Relaxed structures: Rb2LiBi

Biaxial strain was applied to Rb2LiBi in the (001) plane. Positive strain is tensile. Indices refer to the conventional cell of the ordered crystal (Cmcm). The atoms and the rest of the lattice relaxed, so that the only stress is the imposed one.

Rb2LiBi (Cmcm), relaxed in vdW-DF-C09 (SIESTA):
{"group": "Cmcm", "cell": {"a": 11.032, "b": 8.836, "c": 6.522}, "sites": [["Bi", "4c", 0, 0.2549, 0.25], ["Li", "4a", 0, 0, 0], ["Rb", "8g", 0.1701, 0.3638, 0.75]]}

Rb2LiBi (Cmcm), -2% biaxial strain in the (001) plane, relaxed in HSE06 (our DFT code):
{"group": "Cmcm", "cell": {"a": 11.035, "b": 8.747, "c": 6.734}, "sites": [["Bi", "4c", 0, 0.2465, 0.25], ["Li", "4a", 0, 0, 0], ["Rb", "8g", 0.1685, 0.3623, 0.75]]}

Rb2LiBi (Cmcm), -2% biaxial strain in the (001) plane, relaxed in PBEsol (our DFT code):
{"group": "Cmcm", "cell": {"a": 10.887, "b": 8.662, "c": 6.638}, "sites": [["Bi", "4c", 0, 0.2506, 0.75], ["Li", "4a", 0, 0, 0], ["Rb", "8g", 0.1689, 0.3621, 0.25]]}

Rb2LiBi (Cmcm), -2% biaxial strain in the (001) plane, relaxed in r2SCAN (our DFT code):
{"group": "Cmcm", "cell": {"a": 11.011, "b": 8.758, "c": 6.728}, "sites": [["Bi", "4c", 0, 0.2465, 0.75], ["Li", "4a", 0, 0, 0], ["Rb", "8g", 0.1676, 0.3633, 0.25]]}

Rb2LiBi (Cmcm), -2% biaxial strain in the (001) plane, relaxed in LDA (GPAW):
{"group": "Cmcm", "cell": {"a": 10.641, "b": 8.511, "c": 6.491}, "sites": [["Bi", "4c", 0, 0.2517, 0.75], ["Li", "4a", 0, 0, 0], ["Rb", "8g", 0.1681, 0.3627, 0.25]]}

Rb2LiBi (Cmcm), -2% biaxial strain in the (001) plane, relaxed in r2SCAN+SOC (our DFT code):
{"group": "Cmcm", "cell": {"a": 11.022, "b": 8.749, "c": 6.734}, "sites": [["Bi", "4c", 0, 0.2468, 0.25], ["Li", "4a", 0, 0, 0], ["Rb", "8g", 0.168, 0.363, 0.75]]}

Rb2LiBi (Cmcm), -2% biaxial strain in the (001) plane, relaxed in vdW-DF-C09 (SIESTA):
{"group": "Cmcm", "cell": {"a": 10.811, "b": 8.661, "c": 6.628}, "sites": [["Bi", "4c", 0, 0.2553, 0.75], ["Li", "4a", 0, 0, 0], ["Rb", "8g", 0.1697, 0.3619, 0.25]]}

Rb2LiBi (Cmcm), -1% biaxial strain in the (001) plane, relaxed in HSE06 (our DFT code):
{"group": "Cmcm", "cell": {"a": 11.148, "b": 8.837, "c": 6.68}, "sites": [["Bi", "4c", 0, 0.2463, 0.75], ["Li", "4a", 0, 0, 0], ["Rb", "8g", 0.1685, 0.3626, 0.25]]}

Rb2LiBi (Cmcm), -1% biaxial strain in the (001) plane, relaxed in PBEsol (our DFT code):
{"group": "Cmcm", "cell": {"a": 10.998, "b": 8.751, "c": 6.585}, "sites": [["Bi", "4c", 0, 0.2504, 0.25], ["Li", "4a", 0, 0, 0], ["Rb", "8g", 0.169, 0.3626, 0.75]]}

Rb2LiBi (Cmcm), -1% biaxial strain in the (001) plane, relaxed in r2SCAN (our DFT code):
{"group": "Cmcm", "cell": {"a": 11.123, "b": 8.847, "c": 6.673}, "sites": [["Bi", "4c", 0, 0.2464, 0.25], ["Li", "4a", 0, 0, 0], ["Rb", "8g", 0.1677, 0.3638, 0.75]]}

Rb2LiBi (Cmcm), -1% biaxial strain in the (001) plane, relaxed in LDA (GPAW):
{"group": "Cmcm", "cell": {"a": 10.749, "b": 8.598, "c": 6.436}, "sites": [["Bi", "4c", 0, 0.2516, 0.25], ["Li", "4a", 0, 0, 0], ["Rb", "8g", 0.1683, 0.3636, 0.75]]}

Rb2LiBi (Cmcm), -1% biaxial strain in the (001) plane, relaxed in r2SCAN+SOC (our DFT code):
{"group": "Cmcm", "cell": {"a": 11.135, "b": 8.839, "c": 6.68}, "sites": [["Bi", "4c", 0, 0.2467, 0.25], ["Li", "4a", 0, 0, 0], ["Rb", "8g", 0.168, 0.3635, 0.75]]}

Rb2LiBi (Cmcm), -1% biaxial strain in the (001) plane, relaxed in vdW-DF-C09 (SIESTA):
{"group": "Cmcm", "cell": {"a": 10.922, "b": 8.749, "c": 6.574}, "sites": [["Bi", "4c", 0, 0.255, 0.25], ["Li", "4a", 0, 0, 0], ["Rb", "8g", 0.1699, 0.3628, 0.75]]}

Rb2LiBi (Cmcm), +1% biaxial strain in the (001) plane, relaxed in HSE06 (our DFT code):
{"group": "Cmcm", "cell": {"a": 11.373, "b": 9.015, "c": 6.58}, "sites": [["Bi", "4c", 0, 0.2457, 0.25], ["Li", "4a", 0, 0, 0], ["Rb", "8g", 0.1682, 0.3625, 0.75]]}

Rb2LiBi (Cmcm), +1% biaxial strain in the (001) plane, relaxed in PBEsol (our DFT code):
{"group": "Cmcm", "cell": {"a": 11.221, "b": 8.927, "c": 6.488}, "sites": [["Bi", "4c", 0, 0.2498, 0.75], ["Li", "4a", 0, 0, 0], ["Rb", "8g", 0.1688, 0.3628, 0.25]]}

Rb2LiBi (Cmcm), +1% biaxial strain in the (001) plane, relaxed in r2SCAN (our DFT code):
{"group": "Cmcm", "cell": {"a": 11.348, "b": 9.026, "c": 6.573}, "sites": [["Bi", "4c", 0, 0.2459, 0.75], ["Li", "4a", 0, 0, 0], ["Rb", "8g", 0.1676, 0.3642, 0.25]]}

Rb2LiBi (Cmcm), +1% biaxial strain in the (001) plane, relaxed in LDA (GPAW):
{"group": "Cmcm", "cell": {"a": 10.966, "b": 8.772, "c": 6.336}, "sites": [["Bi", "4c", 0, 0.2511, 0.25], ["Li", "4a", 0, 0, 0], ["Rb", "8g", 0.1684, 0.3645, 0.75]]}

Rb2LiBi (Cmcm), +1% biaxial strain in the (001) plane, relaxed in r2SCAN+SOC (our DFT code):
{"group": "Cmcm", "cell": {"a": 11.359, "b": 9.017, "c": 6.58}, "sites": [["Bi", "4c", 0, 0.2463, 0.75], ["Li", "4a", 0, 0, 0], ["Rb", "8g", 0.1679, 0.3636, 0.25]]}

Rb2LiBi (Cmcm), +1% biaxial strain in the (001) plane, relaxed in vdW-DF-C09 (SIESTA):
{"group": "Cmcm", "cell": {"a": 11.142, "b": 8.926, "c": 6.475}, "sites": [["Bi", "4c", 0, 0.2544, 0.75], ["Li", "4a", 0, 0, 0], ["Rb", "8g", 0.1699, 0.364, 0.25]]}

Rb2LiBi (Cmcm), +2% biaxial strain in the (001) plane, relaxed in HSE06 (our DFT code):
{"group": "Cmcm", "cell": {"a": 11.486, "b": 9.104, "c": 6.533}, "sites": [["Bi", "4c", 0, 0.2453, 0.25], ["Li", "4a", 0, 0, 0], ["Rb", "8g", 0.1679, 0.3621, 0.75]]}

Rb2LiBi (Cmcm), +2% biaxial strain in the (001) plane, relaxed in PBEsol (our DFT code):
{"group": "Cmcm", "cell": {"a": 11.332, "b": 9.016, "c": 6.443}, "sites": [["Bi", "4c", 0, 0.2493, 0.75], ["Li", "4a", 0, 0, 0], ["Rb", "8g", 0.1685, 0.3626, 0.25]]}

Rb2LiBi (Cmcm), +2% biaxial strain in the (001) plane, relaxed in r2SCAN (our DFT code):
{"group": "Cmcm", "cell": {"a": 11.461, "b": 9.115, "c": 6.527}, "sites": [["Bi", "4c", 0, 0.2455, 0.25], ["Li", "4a", 0, 0, 0], ["Rb", "8g", 0.1674, 0.3639, 0.75]]}

Rb2LiBi (Cmcm), +2% biaxial strain in the (001) plane, relaxed in LDA (GPAW):
{"group": "Cmcm", "cell": {"a": 11.075, "b": 8.859, "c": 6.29}, "sites": [["Bi", "4c", 0, 0.2506, 0.25], ["Li", "4a", 0, 0, 0], ["Rb", "8g", 0.1683, 0.3646, 0.75]]}

Rb2LiBi (Cmcm), +2% biaxial strain in the (001) plane, relaxed in r2SCAN+SOC (our DFT code):
{"group": "Cmcm", "cell": {"a": 11.472, "b": 9.106, "c": 6.533}, "sites": [["Bi", "4c", 0, 0.2458, 0.25], ["Li", "4a", 0, 0, 0], ["Rb", "8g", 0.1677, 0.3633, 0.75]]}

Rb2LiBi (Cmcm), +2% biaxial strain in the (001) plane, relaxed in vdW-DF-C09 (SIESTA):
{"group": "Cmcm", "cell": {"a": 11.253, "b": 9.014, "c": 6.429}, "sites": [["Bi", "4c", 0, 0.2541, 0.25], ["Li", "4a", 0, 0, 0], ["Rb", "8g", 0.1699, 0.3643, 0.75]]}

Rb2LiBi (Cmcm), +2% biaxial strain in the (001) plane, other dimensions held, relaxed in HSE06 (our DFT code):
{"group": "Cmcm", "cell": {"a": 11.486, "b": 9.104, "c": 6.628}, "sites": [["Bi", "4c", 0, 0.2445, 0.25], ["Li", "4a", 0, 0, 0], ["Rb", "8g", 0.1679, 0.3618, 0.75]]}

Rb2LiBi (Cmcm), +2% biaxial strain in the (001) plane, other dimensions held, relaxed in PBEsol (our DFT code):
{"group": "Cmcm", "cell": {"a": 11.332, "b": 9.016, "c": 6.535}, "sites": [["Bi", "4c", 0, 0.2486, 0.75], ["Li", "4a", 0, 0, 0], ["Rb", "8g", 0.1685, 0.3623, 0.25]]}

Rb2LiBi (Cmcm), +2% biaxial strain in the (001) plane, other dimensions held, relaxed in r2SCAN (our DFT code):
{"group": "Cmcm", "cell": {"a": 11.461, "b": 9.115, "c": 6.622}, "sites": [["Bi", "4c", 0, 0.2448, 0.25], ["Li", "4a", 0, 0, 0], ["Rb", "8g", 0.1673, 0.3635, 0.75]]}

Rb2LiBi (Cmcm), +2% biaxial strain in the (001) plane, other dimensions held, relaxed in LDA (GPAW):
{"group": "Cmcm", "cell": {"a": 11.075, "b": 8.859, "c": 6.385}, "sites": [["Bi", "4c", 0, 0.25, 0.25], ["Li", "4a", 0, 0, 0], ["Rb", "8g", 0.168, 0.364, 0.75]]}

Rb2LiBi (Cmcm), +2% biaxial strain in the (001) plane, other dimensions held, relaxed in r2SCAN+SOC (our DFT code):
{"group": "Cmcm", "cell": {"a": 11.472, "b": 9.106, "c": 6.628}, "sites": [["Bi", "4c", 0, 0.2451, 0.25], ["Li", "4a", 0, 0, 0], ["Rb", "8g", 0.1677, 0.363, 0.75]]}

Rb2LiBi (Cmcm), +2% biaxial strain in the (001) plane, other dimensions held, relaxed in vdW-DF-C09 (SIESTA):
{"group": "Cmcm", "cell": {"a": 11.253, "b": 9.014, "c": 6.523}, "sites": [["Bi", "4c", 0, 0.2536, 0.25], ["Li", "4a", 0, 0, 0], ["Rb", "8g", 0.1698, 0.3633, 0.75]]}
